Relaxed structures: In0.125Ga0.875N/GaN on In0.375Al0.625N(0001)

Each layer is strained to the substrate's lattice, and an alloy is one quasirandom cell.

Bulk In0.125Ga0.875N, strained in its (0001) plane (In0.125Ga0.875N), relaxed in r2SCAN+rVV10:
{"group": "Cm", "cell": {"a": 11.317, "b": 6.534, "c": 10.432, "beta": 90.0}, "sites": [["Ga", "2a", 0.1649, 0, 0.6279], ["Ga", "2a", 0.1657, 0.5, 0.1237], ["Ga", "2a", 0.167, 0.5, 0.6231], ["Ga", "2a", 0.3327, 0.5, 0.8744], ["Ga", "2a", 0.3346, 0.5, 0.3719], ["Ga", "2a", 0.3351, 0, 0.8708], ["Ga", "4b", 0.0822, 0.2502, 0.377], ["Ga", "4b", 0.0828, 0.2538, 0.871], ["Ga", "4b", 0.4165, 0.253, 0.6277], ["Ga", "4b", 0.4182, 0.2509, 0.1198], ["In", "2a", 0.1653, 0, 0.1204], ["In", "2a", 0.3359, 0, 0.3772], ["N", "2a", 0.1571, 0, 0.3237], ["N", "2a", 0.1658, 0, 0.817], ["N", "2a", 0.1664, 0.5, 0.3144], ["N", "2a", 0.1678, 0.5, 0.8106], ["N", "2a", 0.3324, 0.5, 0.0626], ["N", "2a", 0.3332, 0, 0.5812], ["N", "2a", 0.3334, 0.5, 0.562], ["N", "2a", 0.3435, 0, 0.0588], ["N", "4b", 0.0791, 0.2668, 0.0567], ["N", "4b", 0.0823, 0.2508, 0.5661], ["N", "4b", 0.4165, 0.2528, 0.8145], ["N", "4b", 0.4222, 0.2648, 0.3075]]}

Bulk GaN, strained in its (0001) plane (GaN), relaxed in r2SCAN+rVV10:
{"group": "P6_3mc", "cell": {"a": 3.267, "c": 5.115}, "sites": [["Ga", "2b", "1/3", "2/3", 0.246], ["N", "2b", "1/3", "2/3", 0.629]]}

A superlattice of the two layers (44 Ga, 4 In and 48 N atoms), relaxed in r2SCAN:
96
Lattice="6.534 0 0 -3.267 5.6586 0 0 0 30.9933" pbc="T T T"
N 1.742 0.895 0.608
N 4.792 0.895 0.608
N 0 3.892 0.646
N 3.267 3.768 0.665
In 0 1.872 1.269
Ga 3.267 1.879 1.294
Ga -1.643 4.736 1.268
Ga 1.642 4.736 1.267
N -1.732 4.781 3.221
N 1.732 4.781 3.221
N 3.267 1.885 3.284
N 0 1.78 3.388
Ga 1.635 0.934 3.937
Ga 4.899 0.934 3.937
In 0 3.803 3.936
Ga 3.267 3.787 3.886
N 1.639 0.932 5.908
N 4.895 0.932 5.908
N 3.267 3.773 5.867
N 0 3.772 6.064
Ga 0 1.867 6.548
Ga 3.267 1.891 6.499
Ga -1.652 4.714 6.545
Ga 1.652 4.714 6.545
N 0 1.877 8.519
N 3.267 1.898 8.452
N -1.651 4.714 8.491
N 1.651 4.714 8.491
Ga 1.658 0.937 9.076
Ga 4.875 0.937 9.076
Ga 0 3.793 9.076
Ga 3.267 3.765 9.107
N 1.744 0.893 11.011
N 4.79 0.893 11.011
N 0 3.887 11.035
N 3.267 3.761 11.069
In 0 1.869 11.667
Ga 3.267 1.876 11.7
Ga -1.641 4.731 11.664
Ga 1.641 4.731 11.664
N -1.733 4.777 13.619
N 1.733 4.777 13.619
N 3.267 1.884 13.687
N 0 1.777 13.787
Ga 1.637 0.93 14.334
Ga 4.897 0.93 14.334
In 0 3.802 14.333
Ga 3.267 3.784 14.29
N 1.642 0.93 16.301
N 4.892 0.93 16.301
N 3.267 3.772 16.276
N 0 3.773 16.459
Ga 0 1.864 16.925
Ga 3.267 1.885 16.903
Ga -1.648 4.715 16.946
Ga 1.648 4.715 16.946
N 0 1.871 18.881
N 3.267 1.886 18.867
N -1.645 4.716 18.894
N 1.645 4.716 18.894
Ga 1.635 0.943 19.482
Ga 4.899 0.943 19.482
Ga 0 3.767 19.462
Ga 3.267 3.766 19.49
N 1.636 0.943 21.434
N 4.898 0.943 21.434
N 0 3.77 21.422
N 3.267 3.767 21.44
Ga 0 1.886 22.025
Ga 3.267 1.883 22.037
Ga -1.631 4.714 22.025
Ga 1.631 4.714 22.025
N 0 1.887 23.98
N 3.267 1.884 23.989
N -1.631 4.716 23.981
N 1.631 4.716 23.981
Ga 1.631 0.943 24.581
Ga 4.903 0.943 24.581
Ga 0 3.771 24.581
Ga 3.267 3.774 24.573
N 1.629 0.945 26.536
N 4.905 0.945 26.536
N 0 3.771 26.536
N 3.267 3.776 26.522
Ga 0 1.89 27.148
Ga 3.267 1.893 27.115
Ga -1.636 4.714 27.124
Ga 1.636 4.714 27.124
N 0 1.893 29.115
N 3.267 1.9 29.061
N -1.639 4.714 29.076
N 1.639 4.714 29.076
Ga 1.657 0.939 29.666
Ga 4.877 0.939 29.666
Ga 0 3.8 29.688
Ga 3.267 3.772 29.691

A superlattice of the two layers (45 Ga, 3 In and 48 N atoms), relaxed in r2SCAN:
96
Lattice="6.534 0 0 -3.267 5.6586 0 0 0 30.9933" pbc="T T T"
N 0 1.769 0.644
N -1.731 4.772 0.645
N 1.731 4.772 0.645
N 3.267 1.884 0.702
Ga 1.622 0.937 1.308
Ga 4.912 0.937 1.308
In 0 3.769 1.311
Ga 3.267 3.783 1.302
N 1.628 0.943 3.286
N 4.906 0.943 3.286
N 3.267 3.777 3.272
N 0 3.772 3.444
Ga 0 1.874 3.95
Ga 3.267 1.892 3.881
Ga -1.65 4.722 3.93
Ga 1.65 4.722 3.93
N 3.267 1.899 5.841
N 0 1.882 5.919
N -1.649 4.72 5.882
N 1.649 4.72 5.882
Ga 1.659 0.941 6.473
Ga 4.875 0.941 6.473
Ga 0 3.799 6.472
Ga 3.267 3.769 6.501
N 1.743 0.898 8.411
N 4.791 0.898 8.411
N 0 3.893 8.435
N 3.267 3.766 8.468
In 0 1.876 9.073
Ga 3.267 1.88 9.103
Ga -1.641 4.736 9.069
Ga 1.641 4.736 9.069
N -1.733 4.78 11.028
N 1.733 4.78 11.028
N 3.267 1.887 11.095
N 0 1.782 11.197
Ga 1.636 0.933 11.746
Ga 4.898 0.933 11.746
In 0 3.806 11.75
Ga 3.267 3.788 11.705
N 1.642 0.931 13.72
N 4.892 0.931 13.72
N 3.267 3.773 13.693
N 0 3.774 13.878
Ga 3.267 1.886 14.325
Ga 0 1.865 14.35
Ga -1.648 4.717 14.368
Ga 1.648 4.717 14.368
N 0 1.871 16.311
N 3.267 1.886 16.293
N -1.645 4.716 16.321
N 1.645 4.716 16.321
Ga 1.635 0.942 16.913
Ga 4.899 0.942 16.913
Ga 0 3.767 16.895
Ga 3.267 3.766 16.921
N 1.636 0.942 18.871
N 4.898 0.942 18.871
N 0 3.768 18.86
N 3.267 3.767 18.876
Ga 0 1.885 19.468
Ga 3.267 1.883 19.476
Ga -1.631 4.712 19.468
Ga 1.631 4.712 19.468
N 0 1.884 21.427
N 3.267 1.883 21.433
N -1.633 4.713 21.427
N 1.633 4.713 21.427
Ga 1.632 0.94 22.028
Ga 4.902 0.94 22.028
Ga 0 3.77 22.027
Ga 3.267 3.771 22.027
N 1.632 0.94 23.986
N 4.902 0.94 23.986
N 0 3.77 23.985
N 3.267 3.772 23.986
Ga 0 1.886 24.587
Ga 3.267 1.884 24.581
Ga -1.632 4.713 24.588
Ga 1.632 4.713 24.588
N 0 1.887 26.546
N 3.267 1.885 26.534
N -1.631 4.713 26.548
N 1.631 4.713 26.548
Ga 1.638 0.944 27.137
Ga 4.896 0.944 27.137
Ga 3.267 3.766 27.139
Ga 0 3.771 27.161
N 1.64 0.947 29.091
N 4.894 0.947 29.091
N 0 3.769 29.132
N 3.267 3.762 29.092
Ga 0 1.862 29.696
Ga 3.267 1.884 29.721
Ga -1.653 4.726 29.696
Ga 1.653 4.726 29.696
